Relaxed crystal structures

Be2SiON2 (P63mc), relaxed in r2SCAN:
{"group": "P6_3mc", "cell": {"a": 2.825, "c": 13.779}, "sites": [["Be", "2b", "1/3", "2/3", 0], ["Be", "2b", "1/3", "2/3", 0.3449], ["Si", "2a", 0, 0, 0.1597], ["O", "2b", "1/3", "2/3", 0.8754], ["N", "2a", 0, 0, 0.0397], ["N", "2b", "1/3", "2/3", 0.2115]]}

Be2SiON2 (Pmc21), relaxed in r2SCAN:
{"group": "Pmc2_1", "cell": {"a": 2.825, "b": 43.671, "c": 4.589}, "sites": [["Be", "2a", 0, 0.6754, -0.0006], ["Si", "2b", 0.5, 0.7334, -0.0005], ["Be", "2a", 0, 0.7903, 0], ["Si", "2b", 0.5, 0.8479, -0.0006], ["Be", "2a", 0, 0.9047, 0], ["Si", "2b", 0.5, 0.9623, -0.0006], ["Be", "2a", 0, 0.0191, 0], ["Si", "2b", 0.5, 0.0767, -0.0006], ["Be", "2a", 0, 0.1335, 0], ["Si", "2b", 0.5, 0.191, -0.0005], ["Be", "2a", 0, 0.2478, -0.0001], ["Si", "2b", 0.5, 0.3052, -0.0004], ["Be", "2a", 0, 0.3612, 0.0068], ["Be", "2b", 0.5, 0.4131, 0.0063], ["Be", "2a", 0, 0.4652, 0.0064], ["Be", "2b", 0.5, 0.5175, 0.0065], ["Be", "2a", 0, 0.5698, 0.0064], ["Be", "2b", 0.5, 0.6223, 0.0064], ["N", "2a", 0, 0.6759, 0.3795], ["N", "2b", 0.5, 0.7326, 0.3774], ["N", "2a", 0, 0.79, 0.3787], ["N", "2b", 0.5, 0.8468, 0.3773], ["N", "2a", 0, 0.9044, 0.3787], ["N", "2b", 0.5, 0.9612, 0.3773], ["N", "2a", 0, 0.0188, 0.3787], ["N", "2b", 0.5, 0.0756, 0.3773], ["N", "2a", 0, 0.1332, 0.3787], ["N", "2b", 0.5, 0.19, 0.3773], ["N", "2a", 0, 0.2476, 0.3787], ["N", "2b", 0.5, 0.3045, 0.3777], ["O", "2a", 0, 0.3607, 0.3821], ["O", "2b", 0.5, 0.4133, 0.3838], ["O", "2a", 0, 0.4656, 0.3839], ["O", "2b", 0.5, 0.5179, 0.3839], ["O", "2a", 0, 0.5701, 0.3839], ["O", "2b", 0.5, 0.6221, 0.3834]]}

Be2SiON2 (Cmc21), relaxed in r2SCAN:
{"group": "Cmc2_1", "cell": {"a": 2.823, "b": 14.55, "c": 4.678}, "sites": [["Si", "4a", 0, 0.0573, 0], ["Be", "4a", 0, 0.387, -0.0005], ["Be", "4a", 0, 0.7289, 0.836], ["N", "4a", 0, 0.0566, 0.3729], ["N", "4a", 0, 0.389, 0.3744], ["O", "4a", 0, 0.7267, 0.4657]]}

Be2SiON2 (C2), relaxed in r2SCAN:
{"group": "C2", "cell": {"a": 7.979, "b": 7.965, "c": 11.86, "beta": 90}, "sites": [["N", "2a", 0, 0.0035, 0], ["N", "2a", 0, 0.5, 0], ["N", "4c", 0.2518, 0.2492, 0.0004], ["Si", "4c", 0.8733, 0.1275, 0.0861], ["Si", "4c", 0.3768, 0.1235, 0.0869], ["Be", "4c", 0.1254, 0.8749, 0.086], ["Be", "4c", 0.1246, 0.3761, 0.087], ["N", "4c", -0.0018, 0.2508, 0.1731], ["N", "4c", 0.2514, -0.0001, 0.1731], ["N", "4c", 0.2508, 0.5015, 0.1729], ["N", "4c", 0.4996, 0.2498, 0.1729], ["Si", "4c", 0.1247, 0.1253, 0.2576], ["Si", "4c", 0.3752, 0.3757, 0.2579], ["Be", "4c", 0.8749, 0.3753, 0.2611], ["Be", "4c", 0.1253, 0.6257, 0.2608], ["N", "4c", 0.001, -0.0004, 0.3419], ["N", "4c", 0.2489, 0.2514, 0.3408], ["O", "4c", 0.7498, 0.2506, 0.3432], ["O", "4c", 0.0003, 0.5004, 0.3417], ["Be", "4c", 0.8714, 0.1291, 0.4242], ["Be", "4c", 0.3786, 0.1219, 0.4222], ["Be", "4c", 0.1289, 0.8716, 0.4243], ["Be", "4c", 0.1211, 0.3794, 0.4224], ["O", "2b", 0, 0.2538, 0.5], ["O", "2b", 0, 0.7469, 0.5], ["O", "4c", 0.2534, 0.0007, 0.5]]}

Be2SiON2 (P63mc), relaxed in r2SCAN:
{"group": "P6_3mc", "cell": {"a": 8.461, "c": 4.68}, "sites": [["Si", "6c", 0.445, 0.555, 0], ["Be", "6c", 0.1044, 0.8956, 0.8442], ["Be", "6c", 0.779, 0.221, 0.0031], ["O", "6c", 0.1057, 0.8943, 0.4741], ["N", "6c", 0.4452, 0.5548, 0.3723], ["N", "6c", 0.7774, 0.2226, 0.3791]]}
